Relaxed crystal structures

GaSi5 (P-6m2), relaxed in r2SCAN:
{"group": "P-6m2", "cell": {"a": 3.979, "c": 8.924}, "sites": [["Ga", "1a", 0, 0, 0], ["Si", "1c", "1/3", "2/3", 0], ["Si", "2h", "1/3", "2/3", 0.2844], ["Si", "2i", "2/3", "1/3", 0.3666]]}

GaSi5 (Imm2), relaxed in r2SCAN:
{"group": "Imm2", "cell": {"a": 3.771, "b": 11.722, "c": 5.618}, "sites": [["Ga", "2a", 0, 0, 0], ["Si", "4d", 0, 0.3315, -0.0126], ["Si", "4d", 0, 0.1704, 0.2401], ["Si", "2b", 0, 0.5, 0.2135]]}

GaSi5 (P-3m1), relaxed in r2SCAN:
{"group": "P-3m1", "cell": {"a": 3.828, "c": 19.586}, "sites": [["Ga", "2d", "1/3", "2/3", 0.0351], ["Si", "2d", "1/3", "2/3", 0.1579], ["Si", "2c", 0, 0, 0.1984], ["Si", "2c", 0, 0, 0.3189], ["Si", "2d", "2/3", "1/3", 0.3594], ["Si", "2d", "2/3", "1/3", 0.4797]]}

GaSi5 (P-3m1), relaxed in r2SCAN:
{"group": "P-3m1", "cell": {"a": 3.869, "c": 111.66}, "sites": [["Ga", "2d", "1/3", "2/3", 0.0064], ["Ga", "2d", "2/3", "1/3", 0.0196], ["Ga", "2d", "1/3", "2/3", 0.0322], ["Ga", "2d", "2/3", "1/3", 0.0448], ["Ga", "2d", "1/3", "2/3", 0.0567], ["Ga", "2c", 0, 0, 0.0676], ["Si", "2c", 0, 0, 0.0893], ["Si", "2d", "2/3", "1/3", 0.0962], ["Si", "2d", "2/3", "1/3", 0.1173], ["Si", "2d", "1/3", "2/3", 0.1243], ["Si", "2d", "1/3", "2/3", 0.1454], ["Si", "2c", 0, 0, 0.1524], ["Si", "2c", 0, 0, 0.1735], ["Si", "2d", "2/3", "1/3", 0.1804], ["Si", "2d", "2/3", "1/3", 0.2016], ["Si", "2d", "1/3", "2/3", 0.2085], ["Si", "2d", "1/3", "2/3", 0.2297], ["Si", "2c", 0, 0, 0.2366], ["Si", "2c", 0, 0, 0.2577], ["Si", "2d", "2/3", "1/3", 0.2647], ["Si", "2d", "2/3", "1/3", 0.2858], ["Si", "2d", "1/3", "2/3", 0.2928], ["Si", "2d", "1/3", "2/3", 0.3139], ["Si", "2c", 0, 0, 0.3209], ["Si", "2c", 0, 0, 0.342], ["Si", "2d", "2/3", "1/3", 0.349], ["Si", "2d", "2/3", "1/3", 0.3701], ["Si", "2d", "1/3", "2/3", 0.3771], ["Si", "2d", "1/3", "2/3", 0.3982], ["Si", "2c", 0, 0, 0.4052], ["Si", "2c", 0, 0, 0.4263], ["Si", "2d", "2/3", "1/3", 0.4333], ["Si", "2d", "2/3", "1/3", 0.4544], ["Si", "2d", "1/3", "2/3", 0.4614], ["Si", "2d", "1/3", "2/3", 0.4825], ["Si", "2c", 0, 0, 0.4894]]}

GaSi5 (Pmma), relaxed in r2SCAN:
{"group": "Pmma", "cell": {"a": 3.856, "b": 3.843, "c": 96.402}, "sites": [["Ga", "2e", 0.25, 0, 0.0162], ["Ga", "2f", 0.75, 0.5, 0.0102], ["Ga", "2e", 0.75, 0, 0.0371], ["Ga", "2f", 0.25, 0.5, 0.0392], ["Ga", "2e", 0.25, 0, 0.0674], ["Ga", "2f", 0.75, 0.5, 0.0595], ["Si", "2e", 0.75, 0, 0.0833], ["Si", "2f", 0.75, 0.5, 0.0976], ["Si", "2f", 0.25, 0.5, 0.1117], ["Si", "2e", 0.25, 0, 0.1259], ["Si", "2e", 0.75, 0, 0.14], ["Si", "2f", 0.75, 0.5, 0.1541], ["Si", "2f", 0.25, 0.5, 0.1682], ["Si", "2e", 0.25, 0, 0.1823], ["Si", "2e", 0.75, 0, 0.1964], ["Si", "2f", 0.75, 0.5, 0.2106], ["Si", "2f", 0.25, 0.5, 0.2247], ["Si", "2e", 0.25, 0, 0.2388], ["Si", "2e", 0.75, 0, 0.2529], ["Si", "2f", 0.75, 0.5, 0.2671], ["Si", "2f", 0.25, 0.5, 0.2812], ["Si", "2e", 0.25, 0, 0.2953], ["Si", "2e", 0.75, 0, 0.3094], ["Si", "2f", 0.75, 0.5, 0.3235], ["Si", "2f", 0.25, 0.5, 0.3376], ["Si", "2e", 0.25, 0, 0.3518], ["Si", "2e", 0.75, 0, 0.3659], ["Si", "2f", 0.75, 0.5, 0.38], ["Si", "2f", 0.25, 0.5, 0.3941], ["Si", "2e", 0.25, 0, 0.4082], ["Si", "2e", 0.75, 0, 0.4223], ["Si", "2f", 0.75, 0.5, 0.4365], ["Si", "2f", 0.25, 0.5, 0.4506], ["Si", "2e", 0.25, 0, 0.4647], ["Si", "2e", 0.75, 0, 0.4788], ["Si", "2f", 0.75, 0.5, 0.493]]}

GaSi5 (Cmce), relaxed in r2SCAN:
{"group": "Cmce", "cell": {"a": 3.869, "b": 139.15, "c": 5.396}, "sites": [["Si", "8f", 0, 0.0069, 0.1252], ["Si", "8f", 0, 0.0208, 0.8748], ["Si", "8f", 0, 0.0346, 0.1252], ["Si", "8f", 0, 0.0485, 0.8748], ["Si", "8f", 0, 0.0624, 0.1252], ["Si", "8f", 0, 0.0762, 0.8748], ["Si", "8f", 0, 0.0901, 0.1252], ["Si", "8f", 0, 0.1039, 0.8748], ["Si", "8f", 0, 0.1178, 0.1252], ["Si", "8f", 0, 0.1317, 0.8748], ["Si", "8f", 0, 0.1455, 0.1252], ["Si", "8f", 0, 0.1594, 0.8748], ["Si", "8f", 0, 0.1732, 0.1253], ["Si", "8f", 0, 0.1871, 0.874], ["Si", "8f", 0, 0.2009, 0.1249], ["Ga", "8f", 0, 0.2165, 0.9218], ["Ga", "8f", 0, 0.2274, 0.4287], ["Ga", "8f", 0, 0.2445, 0.5743]]}

Ga3Si5 (P-3m1), no spin, relaxed in r2SCAN:
{"group": "P-3m1", "cell": {"a": 3.856, "c": 49.641}, "sites": [["Ga", "2d", "1/3", "2/3", 0.0144], ["Ga", "2c", 0, 0, 0.0436], ["Ga", "2d", "2/3", "1/3", 0.0742], ["Ga", "2d", "1/3", "2/3", 0.1044], ["Ga", "2c", 0, 0, 0.1328], ["Ga", "2d", "2/3", "1/3", 0.1587], ["Si", "2d", "2/3", "1/3", 0.2076], ["Si", "2d", "1/3", "2/3", 0.2231], ["Si", "2d", "1/3", "2/3", 0.2707], ["Si", "2c", 0, 0, 0.2864], ["Si", "2c", 0, 0, 0.3339], ["Si", "2d", "2/3", "1/3", 0.3497], ["Si", "2d", "2/3", "1/3", 0.3972], ["Si", "2d", "1/3", "2/3", 0.413], ["Si", "2d", "1/3", "2/3", 0.4605], ["Si", "2c", 0, 0, 0.4763]]}

GaSi5 (P-3m1), relaxed in r2SCAN:
{"group": "P-3m1", "cell": {"a": 3.859, "c": 93.57}, "sites": [["Ga", "2d", "1/3", "2/3", 0.0081], ["Ga", "2c", 0, 0, 0.0238], ["Ga", "2d", "1/3", "2/3", 0.0381], ["Ga", "2c", 0, 0, 0.0531], ["Ga", "2d", "2/3", "1/3", 0.0673], ["Si", "2d", "2/3", "1/3", 0.0932], ["Si", "2d", "1/3", "2/3", 0.1015], ["Si", "2d", "1/3", "2/3", 0.1267], ["Si", "2c", 0, 0, 0.135], ["Si", "2c", 0, 0, 0.1602], ["Si", "2d", "2/3", "1/3", 0.1686], ["Si", "2d", "2/3", "1/3", 0.1938], ["Si", "2d", "1/3", "2/3", 0.2022], ["Si", "2d", "1/3", "2/3", 0.2274], ["Si", "2c", 0, 0, 0.2357], ["Si", "2c", 0, 0, 0.2609], ["Si", "2d", "2/3", "1/3", 0.2693], ["Si", "2d", "2/3", "1/3", 0.2945], ["Si", "2d", "1/3", "2/3", 0.3028], ["Si", "2d", "1/3", "2/3", 0.328], ["Si", "2c", 0, 0, 0.3364], ["Si", "2c", 0, 0, 0.3616], ["Si", "2d", "2/3", "1/3", 0.3699], ["Si", "2d", "2/3", "1/3", 0.3951], ["Si", "2d", "1/3", "2/3", 0.4035], ["Si", "2d", "1/3", "2/3", 0.4287], ["Si", "2c", 0, 0, 0.4371], ["Si", "2c", 0, 0, 0.4623], ["Si", "2d", "2/3", "1/3", 0.4706], ["Si", "2d", "2/3", "1/3", 0.4958]]}

GaSi5 (Cmc21), relaxed in r2SCAN:
{"group": "Cmc2_1", "cell": {"a": 3.862, "b": 139.094, "c": 5.407}, "sites": [["Ga", "4a", 0, 0.0052, 0], ["Ga", "4a", 0, 0.0219, 0.1618], ["Ga", "4a", 0, 0.033, 0.7378], ["Ga", "4a", 0, 0.466, 0.5897], ["Ga", "4a", 0, 0.477, 0.026], ["Ga", "4a", 0, 0.4943, 0.1531], ["Si", "4a", 0, 0.049, 0.5553], ["Si", "4a", 0, 0.0629, 0.8041], ["Si", "4a", 0, 0.0767, 0.5531], ["Si", "4a", 0, 0.0906, 0.8033], ["Si", "4a", 0, 0.1044, 0.5531], ["Si", "4a", 0, 0.1183, 0.8033], ["Si", "4a", 0, 0.1322, 0.5531], ["Si", "4a", 0, 0.146, 0.8032], ["Si", "4a", 0, 0.1599, 0.553], ["Si", "4a", 0, 0.1738, 0.8032], ["Si", "4a", 0, 0.1876, 0.553], ["Si", "4a", 0, 0.2015, 0.8032], ["Si", "4a", 0, 0.2153, 0.553], ["Si", "4a", 0, 0.2292, 0.8032], ["Si", "4a", 0, 0.2431, 0.553], ["Si", "4a", 0, 0.2569, 0.8032], ["Si", "4a", 0, 0.2708, 0.553], ["Si", "4a", 0, 0.2847, 0.8032], ["Si", "4a", 0, 0.2985, 0.553], ["Si", "4a", 0, 0.3124, 0.8032], ["Si", "4a", 0, 0.3262, 0.553], ["Si", "4a", 0, 0.3401, 0.8032], ["Si", "4a", 0, 0.354, 0.553], ["Si", "4a", 0, 0.3678, 0.8033], ["Si", "4a", 0, 0.3817, 0.5531], ["Si", "4a", 0, 0.3955, 0.8033], ["Si", "4a", 0, 0.4094, 0.5531], ["Si", "4a", 0, 0.4232, 0.8036], ["Si", "4a", 0, 0.437, 0.5521], ["Si", "4a", 0, 0.4507, 0.8051]]}

GaSi5 (Pm-3n), relaxed in r2SCAN:
{"group": "Pm-3n", "cell": {"a": 10.297}, "sites": [["Ga", "2a", 0, 0, 0], ["Ga", "6c", 0.25, 0, 0.5], ["Si", "16i", 0.1834, 0.1834, 0.1834], ["Si", "24k", 0, 0.3044, 0.1139]]}

GaSi5 (R-3m), relaxed in r2SCAN:
{"group": "R-3m", "cell": {"a": 3.869, "c": 223.449}, "sites": [["Ga", "6c", 0, 0, 0.0094], ["Ga", "6c", 0, 0, 0.0208], ["Ga", "6c", 0, 0, 0.3366], ["Ga", "6c", 0, 0, 0.3488], ["Si", "6c", 0, 0, 0.0315], ["Si", "6c", 0, 0, 0.063], ["Si", "6c", 0, 0, 0.0736], ["Si", "6c", 0, 0, 0.1051], ["Si", "6c", 0, 0, 0.1157], ["Si", "6c", 0, 0, 0.1473], ["Si", "6c", 0, 0, 0.1579], ["Si", "6c", 0, 0, 0.2036], ["Si", "6c", 0, 0, 0.2142], ["Si", "6c", 0, 0, 0.2457], ["Si", "6c", 0, 0, 0.2563], ["Si", "6c", 0, 0, 0.2878], ["Si", "6c", 0, 0, 0.2984], ["Si", "6c", 0, 0, 0.3823], ["Si", "6c", 0, 0, 0.3929], ["Si", "6c", 0, 0, 0.4244], ["Si", "6c", 0, 0, 0.435], ["Si", "6c", 0, 0, 0.4665], ["Si", "6c", 0, 0, 0.4771], ["Si", "6c", 0, 0, 0.4947]]}
